Relaxed structures: Ia-3 La2O3(110) on Fd-3m MgAl2O4(110)

1 cell of La2O3(110) on 2 of MgAl2O4(110), with [1-11] along [1-1-2]; the film is strained by +0.6% and +0.6% in the plane and −0.5% along its normal. The learned potential PET-MAD placed the film on the substrate, for up to three pairs of terminations. DFT then relaxed up to 6 Å on each side of the interface, with the rest of the substrate held and the rest of the film rigid, and the same atoms of each slab alone.

The strained slab of Ia-3 La2O3(110) alone (40 La and 60 O atoms), relaxed in r2SCAN+rVV10:
100
Lattice="5.7005 8.0617 0 -5.7005 8.0617 0 0 0 32" pbc="T T F"
O 0.399 3.048 6.892
O 0.565 6.862 6.951
La -0.93 8.649 6.987
O -0.196 15.138 7.142
La -0.913 4.931 7.186
La -0.955 13.008 7.192
La 4.743 9.302 7.348
O -1.861 10.815 7.255
O -2.316 7.017 7.535
O 3.25 11.227 7.457
La 1.926 3.118 8.686
O 0.567 12.794 8.846
O 3.296 5.216 8.909
O 0.189 9.019 8.924
La -4.199 6.981 8.969
La 1.578 6.965 9.052
O 0.58 1.145 9.156
O 0.227 4.867 9.204
O 3.246 8.715 9.157
La 1.89 10.764 9.272
O -2.49 7.043 10.757
O -2.583 10.835 10.828
La -0.993 12.758 10.846
O -2.152 3.087 10.977
La -1.016 8.968 11.056
La 4.712 8.99 11.058
O 0.151 14.878 11.118
La -1.005 5.195 11.27
O 0.574 7.124 11.265
O 0.452 10.941 11.35
La -3.856 7.197 12.813
O 3.527 5.025 12.894
O 3.103 8.76 12.879
O 0.46 1.22 12.978
La -3.532 10.999 13.038
La 2.177 10.998 13.04
O 0.46 4.644 13.102
O -2.595 5.164 13.198
O -2.178 8.89 13.184
La 1.852 6.729 13.262
O 0.463 11.063 14.731
La 4.697 8.745 14.81
O 0.574 14.861 14.823
O 0.157 7.105 14.938
La -1.003 4.943 15.033
La -1.003 13.008 15.032
O 3.533 10.843 15.126
O -2.578 11.153 15.244
O 3.23 6.885 15.332
La -1 9.211 15.256
La 1.842 11.224 16.803
O 0.165 1.004 16.883
O 0.591 4.729 16.868
O -2.463 5.243 16.963
La -4.17 6.953 17.028
La 1.517 6.956 17.024
O -2.468 8.673 17.088
O 0.59 9.192 17.185
O 0.17 12.923 17.173
La 1.851 2.695 17.25
O 3.231 7.04 18.721
La -0.992 4.707 18.794
O 3.119 10.834 18.811
O -2.166 11.139 18.928
La -1.003 8.982 19.02
La 4.7 8.976 19.021
O 0.152 6.817 19.113
La -1.014 13.247 19.244
O 0.578 15.18 19.227
O 0.463 2.85 19.319
La 1.868 7.191 20.782
O -2.619 8.756 20.834
O -2.197 5.049 20.852
O 0.461 9.295 20.923
La -3.529 11.018 20.988
La 2.161 10.988 20.986
O 0.478 12.71 21.037
O 3.122 5.16 21.152
La -3.864 6.718 21.18
O 3.557 8.891 21.166
O 0.465 3.079 22.717
O 0.53 6.83 22.727
La -1.04 8.79 22.76
La -1.034 4.969 23.023
O 0.201 15.124 22.96
O -2.216 10.841 23.066
La -0.99 12.931 23.066
O 3.103 11.135 23.208
La 4.716 9.188 23.286
O -2.511 6.918 23.378
O 3.054 5.315 24.57
La 1.748 3.266 24.675
O 0.269 9.186 24.657
La 1.517 6.963 24.823
O 0.81 12.793 24.78
La -4.209 6.97 24.868
O 3.139 8.732 24.879
O 0.165 4.949 25.027
O -4.814 9.136 24.973
La 1.834 10.691 25.067

The interface (56 Al, 40 La, 28 Mg and 172 O atoms), relaxed in r2SCAN+rVV10:
296
Lattice="5.7005 8.0617 0 -5.7005 8.0617 0 0 0 53.76" pbc="T T F"
O -2.004 4.549 7.01
O -2.004 12.611 7.01
O -2.772 9.26 7.215
O 2.929 9.26 7.215
Al -2.694 11.063 7.343
Al 3.006 11.063 7.343
Mg -2.751 5.984 8.209
Mg 2.95 5.984 8.209
O 1.476 2.97 8.273
Mg -0.223 4.125 8.261
O 1.476 11.032 8.273
Mg -0.223 12.187 8.261
O -4.298 7.169 8.418
O 1.402 7.169 8.418
O -1.323 7.204 8.526
O 4.378 7.204 8.526
Al -4.129 8.952 8.489
Al 1.571 8.952 8.489
Al -1.535 8.942 8.631
Al 4.166 8.942 8.631
O -1.491 2.736 8.674
O -1.491 10.797 8.674
O 0.066 0.906 9.549
O 0.067 8.968 9.549
Al 0.058 6.991 9.702
Al 0.058 15.053 9.702
O -2.92 9.212 9.832
O 2.781 9.212 9.832
O 0.004 5.119 9.93
O 0.004 13.181 9.93
O -2.838 4.902 9.957
O 2.862 4.902 9.957
Al -2.833 11.097 9.977
Al 2.868 11.097 9.977
Mg 0.008 1.99 11.213
Al 1.419 5.048 11.237
O -4.442 6.924 11.242
O 1.259 6.923 11.242
Mg 0.008 10.051 11.213
Al 1.419 13.11 11.237
O -1.561 3.13 11.323
O 1.563 3.14 11.271
Al -1.414 5.063 11.251
O -1.244 6.942 11.262
O 4.456 6.942 11.262
Mg -2.851 7.974 11.317
Mg 2.849 7.974 11.317
O -1.561 11.191 11.323
O 1.563 11.202 11.271
Al -1.414 13.125 11.251
O -2.85 4.93 12.525
O 2.85 4.93 12.525
O 0 5.147 12.525
O 0 13.209 12.525
Al 0 7.054 12.678
Al -2.85 11.085 12.678
Al 2.85 11.085 12.678
Al 0 15.116 12.678
O 0 0.899 12.831
O 0 8.961 12.831
O -2.85 9.178 12.831
O 2.85 9.178 12.831
O -1.578 2.915 14.103
O 1.578 2.915 14.103
Mg 0 4.031 14.103
Mg -2.85 6.046 14.103
Mg 2.85 6.046 14.103
O -4.429 7.162 14.103
O -1.272 7.162 14.103
O 1.272 7.162 14.103
O 4.429 7.162 14.103
Al -4.275 9.069 14.103
Al -1.425 9.069 14.103
Al 1.425 9.069 14.103
Al 4.275 9.069 14.103
O -1.578 10.976 14.103
O 1.578 10.976 14.103
Mg 0 12.093 14.103
O 0 0.899 15.375
O 0 8.961 15.375
O -2.85 9.178 15.375
O 2.85 9.178 15.375
Al 0 7.054 15.528
Al -2.85 11.085 15.528
Al 2.85 11.085 15.528
Al 0 15.116 15.528
O -2.85 4.93 15.682
O 2.85 4.93 15.682
O 0 5.147 15.682
O 0 13.209 15.682
Mg 0 2.015 16.953
O -1.578 3.131 16.953
O 1.578 3.131 16.953
Al -1.425 5.039 16.953
Al 1.425 5.039 16.953
O -4.429 6.946 16.953
O -1.272 6.946 16.953
O 1.272 6.946 16.953
O 4.429 6.946 16.953
Mg -2.85 8.062 16.953
Mg 2.85 8.062 16.953
Mg 0 10.077 16.953
O -1.578 11.193 16.953
O 1.578 11.193 16.953
Al -1.425 13.1 16.953
Al 1.425 13.1 16.953
O -2.85 4.93 18.225
O 2.85 4.93 18.225
O 0 5.147 18.225
O 0 13.209 18.225
Al 0 7.054 18.379
Al -2.85 11.085 18.379
Al 2.85 11.085 18.379
Al 0 15.116 18.379
O 0 0.899 18.532
O 0 8.961 18.532
O -2.85 9.178 18.532
O 2.85 9.178 18.532
O -1.578 2.915 19.804
O 1.578 2.915 19.804
Mg 0 4.031 19.804
Mg -2.85 6.046 19.804
Mg 2.85 6.046 19.804
O -4.429 7.162 19.804
O -1.272 7.162 19.804
O 1.272 7.162 19.804
O 4.429 7.162 19.804
Al -4.275 9.069 19.804
Al -1.425 9.069 19.804
Al 1.425 9.069 19.804
Al 4.275 9.069 19.804
O -1.578 10.976 19.804
O 1.578 10.976 19.804
Mg 0 12.093 19.804
O 0 0.899 21.076
O 0 8.961 21.076
O -2.85 9.178 21.076
O 2.85 9.178 21.076
Al 0 7.054 21.229
Al -2.85 11.085 21.229
Al 2.85 11.085 21.229
Al 0 15.116 21.229
O -2.85 4.93 21.382
O 2.85 4.93 21.382
O 0 5.147 21.382
O 0 13.209 21.382
O -1.548 3.143 22.604
O 1.554 3.146 22.625
Al 1.411 5.046 22.649
O -4.436 6.921 22.643
O 1.236 6.958 22.645
Mg -2.858 7.997 22.619
Mg 2.852 7.986 22.598
Mg 0.004 10.077 22.614
Mg 0.005 1.981 22.715
Al -1.411 5.048 22.659
O 4.44 6.923 22.657
O -1.238 6.961 22.653
O -1.572 11.219 22.697
O 1.579 11.217 22.693
Al -1.437 13.125 22.654
Al 1.446 13.127 22.657
O -2.797 4.951 23.941
O 2.8 4.956 23.921
O 0.007 13.157 23.934
O 0.009 5.116 23.985
Al 2.976 11.143 24.042
O 2.833 9.245 24.057
O -2.842 9.271 24.069
Al -2.967 11.158 24.077
Al -0.003 6.94 24.168
Al 0.023 14.987 24.239
O 0.014 0.771 24.282
O 0.011 9.536 24.553
Mg 0.006 11.583 24.984
O -1.294 7.394 25.329
O 1.295 7.389 25.316
Al -4.152 8.907 25.35
Al 4.178 8.903 25.274
Al -1.586 9.127 25.345
O -1.388 2.697 25.359
O 1.399 2.693 25.446
O -4.286 7.131 25.425
Al 1.609 9.107 25.391
O 4.325 7.109 25.474
Mg 2.647 6.059 25.583
O -1.738 11.127 25.612
O 1.745 11.092 25.601
Mg -2.668 6.07 25.675
Mg 0.041 4.133 25.762
O -1.729 4.698 26.734
O -2.853 9.181 26.688
O 2.967 9.157 26.672
O 1.904 4.754 26.809
Al 3.118 11.138 26.774
Al -3.132 11.154 26.879
O 2.752 11.113 28.511
O -2.438 11.165 28.544
La -1.275 13.444 28.514
La -1.604 8.896 28.848
O -2.266 6.814 28.922
La 4.154 8.934 28.916
O 0.049 15.314 28.86
O -0.011 2.627 29.038
La -1.21 4.767 29.081
O 2.986 6.79 29.244
O 0.131 9.095 30.404
O -0.069 12.845 30.419
La -4.084 6.769 30.458
La 1.605 3.037 30.644
O 0.492 5.15 30.744
La 1.559 11.039 30.684
O -2.91 8.956 30.763
O -2.649 4.822 31.044
La 1.582 7.243 31.03
O 3.132 9.234 31.014
La -1.258 9.295 32.531
O 0.059 2.762 32.552
O 0.45 15.161 32.571
O -2.615 11.359 32.665
La -0.929 13.082 32.711
La -0.917 4.975 32.757
O 3.081 6.723 32.849
O -0.031 7.244 32.93
O 0.423 10.974 32.851
La 4.47 8.812 32.965
O -2.635 5.083 34.428
La 1.598 2.764 34.507
O -2.525 8.881 34.52
O 2.759 9.186 34.635
La -4.101 7.029 34.729
La 1.599 7.025 34.729
O 0.435 4.863 34.822
O 0.024 13.235 34.941
O 0.132 0.904 35.029
La 1.602 11.293 34.953
La -1.256 5.244 36.5
O 3.193 6.811 36.565
O -2.933 11.147 36.58
O 0.139 7.325 36.66
La -1.568 9.035 36.725
La 4.119 9.038 36.721
O 0.134 10.754 36.785
O -2.929 6.943 36.87
O 3.192 11.274 36.882
La -1.248 12.839 36.947
O 0.133 1.06 38.417
O 0.02 4.854 38.507
La 1.61 6.789 38.491
O 0.436 13.221 38.625
La 1.601 2.996 38.718
La 1.599 11.063 38.717
O 2.755 8.899 38.81
La -4.113 7.267 38.941
O -2.521 9.2 38.924
O 3.065 4.932 39.015
La 4.446 9.279 40.484
O 0.005 10.842 40.55
O 0.428 7.106 40.565
O 3.062 11.363 40.649
La -0.93 5.019 40.709
La -0.921 13.08 40.711
O -2.639 6.726 40.772
O 0.424 2.91 40.855
La -1.246 8.81 40.933
O 0.007 15.307 40.869
O 3.061 5.065 42.385
O 3.167 8.882 42.465
La 1.595 10.822 42.471
O -2.935 9.191 42.623
La -4.082 7.022 42.676
La 1.595 7.04 42.677
O 0.458 12.926 42.757
La 1.62 3.239 42.874
O 0.033 5.17 42.913
O 0.116 8.962 42.978
O 2.835 11.149 44.518
La -1.2 13.295 44.461
O -2.518 6.801 44.565
O 0.151 15.357 44.573
La 4.194 9.047 44.662
O 0.207 2.727 44.83
O 2.794 6.983 44.798
La -1.572 9.02 44.768
O -2.542 11.279 44.894
La -1.155 4.849 45.043
O 0.28 8.978 46.203
O 0.146 12.828 46.268
La -4.054 6.707 46.367
O 0.749 5.173 46.521
La 1.701 11.083 46.536
La 1.648 2.986 46.553
O -3.277 8.929 46.607
O 3.174 9.145 46.748
O -2.684 4.903 46.816
La 1.699 7.352 46.754

The strained slab of Ia-3 La2O3(110) alone (40 La and 60 O atoms), relaxed in r2SCAN+rVV10:
100
Lattice="5.7005 8.0617 0 -5.7005 8.0617 0 0 0 32" pbc="T T F"
O 2.766 11.074 6.94
La -1.284 13.398 6.926
O -2.225 6.884 7.021
La -1.612 9.058 7.137
La 4.092 9.061 7.12
O 0.003 15.35 7.095
O -2.3 11.288 7.23
La -1.347 4.697 7.309
O 2.858 6.842 7.295
O -0.079 2.642 7.407
O 0.094 9.108 8.628
La -4.086 6.827 8.681
O 0.001 12.947 8.766
La 1.603 3.075 8.917
O 0.397 5.171 8.92
O -2.908 8.953 9.021
La 1.567 11.054 8.954
La 1.556 7.239 9.225
O 3.132 9.194 9.239
O -2.638 4.881 9.256
O 0.018 2.798 10.847
La -1.267 9.309 10.798
O 0.465 15.195 10.82
O -2.621 11.376 10.948
La -0.922 5.004 11.001
La -0.93 13.098 10.997
O 3.058 6.721 11.057
O 0.404 10.971 11.136
O -0.019 7.263 11.161
La 4.466 8.824 11.208
O -2.64 5.099 12.68
La 1.594 2.78 12.758
O -2.529 8.896 12.771
O 2.755 9.202 12.887
La -4.106 7.044 12.98
La 1.594 7.041 12.981
O 0.43 4.879 13.074
La 1.597 11.308 13.204
O 0.019 13.251 13.193
O 0.127 0.92 13.28
La -1.261 5.259 14.752
O 3.188 6.826 14.816
O -2.938 11.162 14.831
O 0.134 7.34 14.912
La -1.572 9.05 14.977
La 4.114 9.053 14.973
O 0.129 10.77 15.036
O -2.933 6.959 15.121
O 3.187 11.29 15.133
La -1.252 12.854 15.199
O 0.128 1.076 16.669
La 1.606 6.805 16.743
O 0.016 4.869 16.759
O 0.431 13.236 16.877
La 1.597 3.012 16.97
La 1.595 11.079 16.969
O 2.75 8.915 17.062
La -4.117 7.283 17.193
O -2.525 9.216 17.176
O 3.061 4.948 17.267
La 4.441 9.294 18.736
O 0.423 7.122 18.817
O 0 10.858 18.802
O 3.057 11.379 18.901
La -0.935 5.034 18.961
O -2.643 6.741 19.024
La -0.926 13.096 18.962
O 0.42 2.925 19.106
O 0.003 15.323 19.12
La -1.251 8.826 19.185
O 3.057 5.08 20.636
O 3.163 8.898 20.716
La 1.591 10.838 20.723
La -4.086 7.037 20.927
La 1.59 7.056 20.929
O -2.939 9.207 20.875
O 0.453 12.941 21.009
La 1.616 3.255 21.126
O 0.029 5.186 21.164
O 0.111 8.977 21.23
La -1.205 13.311 22.713
O -2.522 6.817 22.817
O 2.831 11.165 22.77
O 0.146 15.372 22.825
La 4.19 9.063 22.914
La -1.577 9.036 23.019
O 0.203 2.742 23.081
O 2.789 6.998 23.05
O -2.546 11.295 23.146
La -1.159 4.864 23.294
O 0.276 8.994 24.455
O 0.141 12.844 24.519
La -4.058 6.723 24.619
La 1.644 3.002 24.805
O 0.745 5.188 24.772
La 1.696 11.098 24.788
O -3.282 8.944 24.859
La 1.694 7.367 25.006
O 3.17 9.161 25
O -2.689 4.919 25.067
